Relaxed structures: Fm-3m Pt(100) on Pm-3m NdHg(110)

8 cells of Pt(100) on 3 of NdHg(110), with [011] along [1-10]; the film is strained by +2.4% and −3.4% in the plane and +0.7% along its normal. The learned potential PET-MAD placed the film on the substrate, for up to three pairs of terminations. DFT then relaxed up to 6 Å on each side of the interface, with the rest of the substrate held and the rest of the film rigid, and the same atoms of each slab alone.

The interface (Hg15Nd15Pt48), relaxed in r2SCAN+rVV10:
78
Lattice="0 5.3741 0 -11.4001 0 0 0 0 38.4" pbc="T T F"
Nd -7.604 5.356 7.433
Nd -3.804 5.356 7.433
Nd -0.004 5.356 7.433
Hg -9.504 2.67 7.677
Hg -5.704 2.67 7.677
Hg -1.904 2.67 7.677
Hg -9.491 5.372 10.129
Hg -5.691 5.372 10.129
Hg -1.891 5.372 10.129
Nd -7.599 2.682 10.413
Nd -3.799 2.682 10.413
Nd 0.001 2.682 10.413
Nd -7.6 0 13.137
Nd -3.8 0 13.137
Nd 0 0 13.137
Hg -9.5 2.687 13.137
Hg -5.7 2.687 13.137
Hg -1.9 2.687 13.137
Hg -9.506 0.021 15.712
Hg -5.701 0.021 15.712
Hg -1.904 0.021 15.769
Nd -7.605 2.706 15.819
Nd -3.751 2.708 15.932
Nd -0.061 2.708 15.933
Hg -9.469 2.721 18.421
Hg -5.741 2.721 18.423
Nd -11.284 0.033 18.698
Nd -7.606 0.034 18.735
Nd -3.926 0.033 18.696
Hg -1.907 2.72 18.806
Pt -9.118 1.378 20.809
Pt -6.102 1.379 20.811
Pt -9.119 4.067 20.808
Pt -6.101 4.067 20.81
Pt -3.289 1.396 21.018
Pt -0.533 1.396 21.017
Pt -3.289 4.051 21.018
Pt -0.534 4.051 21.017
Pt -7.611 0.037 22.804
Pt -7.611 2.724 22.821
Pt -10.425 0.037 22.931
Pt -4.797 0.037 22.933
Pt -1.911 0.037 23.043
Pt -10.428 2.724 22.959
Pt -4.794 2.724 22.961
Pt -1.911 2.724 23.088
Pt -8.999 1.379 24.894
Pt -6.223 1.379 24.895
Pt -8.999 4.07 24.894
Pt -6.223 4.07 24.895
Pt -3.375 1.376 24.959
Pt -0.447 1.376 24.958
Pt -3.375 4.073 24.959
Pt -0.447 4.073 24.958
Pt -10.461 0.037 26.891
Pt -7.611 0.037 26.891
Pt -4.761 0.037 26.891
Pt -1.911 0.037 26.891
Pt -10.461 2.725 26.891
Pt -7.611 2.725 26.891
Pt -4.761 2.725 26.891
Pt -1.911 2.725 26.891
Pt -9.035 1.38 28.862
Pt -6.185 1.38 28.862
Pt -3.335 1.38 28.862
Pt -0.485 1.38 28.862
Pt -9.035 4.067 28.862
Pt -6.185 4.067 28.862
Pt -3.335 4.067 28.862
Pt -0.485 4.067 28.862
Pt -10.46 0.039 30.787
Pt -7.61 0.039 30.787
Pt -4.76 0.039 30.787
Pt -1.91 0.039 30.787
Pt -10.46 2.726 30.787
Pt -7.61 2.726 30.787
Pt -4.76 2.726 30.787
Pt -1.91 2.726 30.787

The strained slab of Fm-3m Pt(100) alone (Pt48), relaxed in r2SCAN+rVV10:
48
Lattice="0 5.3741 0 -11.4001 0 0 0 0 23.04" pbc="T T F"
Pt -9.034 1.391 6.641
Pt -6.185 1.391 6.641
Pt -3.335 1.391 6.641
Pt -0.486 1.391 6.641
Pt -9.036 4.078 6.641
Pt -6.185 4.078 6.641
Pt -3.335 4.078 6.641
Pt -0.486 4.078 6.641
Pt -10.461 0.047 8.569
Pt -7.61 0.047 8.57
Pt -4.761 0.047 8.57
Pt -1.911 0.047 8.57
Pt -10.461 2.734 8.569
Pt -7.61 2.734 8.57
Pt -4.761 2.734 8.57
Pt -1.911 2.734 8.57
Pt -9.036 1.39 10.529
Pt -6.186 1.39 10.529
Pt -3.336 1.39 10.53
Pt -0.486 1.39 10.529
Pt -9.036 4.077 10.529
Pt -6.186 4.077 10.529
Pt -3.336 4.077 10.53
Pt -0.486 4.077 10.529
Pt -10.461 0.046 12.502
Pt -7.611 0.046 12.502
Pt -4.761 0.046 12.502
Pt -1.911 0.046 12.502
Pt -10.461 2.733 12.502
Pt -7.611 2.733 12.502
Pt -4.761 2.733 12.502
Pt -1.911 2.733 12.502
Pt -9.035 1.389 14.473
Pt -6.185 1.389 14.473
Pt -3.335 1.389 14.473
Pt -0.485 1.389 14.473
Pt -9.035 4.075 14.473
Pt -6.185 4.075 14.473
Pt -3.335 4.075 14.473
Pt -0.485 4.075 14.473
Pt -10.46 0.047 16.399
Pt -7.609 0.047 16.399
Pt -4.759 0.047 16.399
Pt -1.909 0.047 16.399
Pt -10.46 2.734 16.399
Pt -7.609 2.734 16.399
Pt -4.759 2.734 16.399
Pt -1.909 2.734 16.399
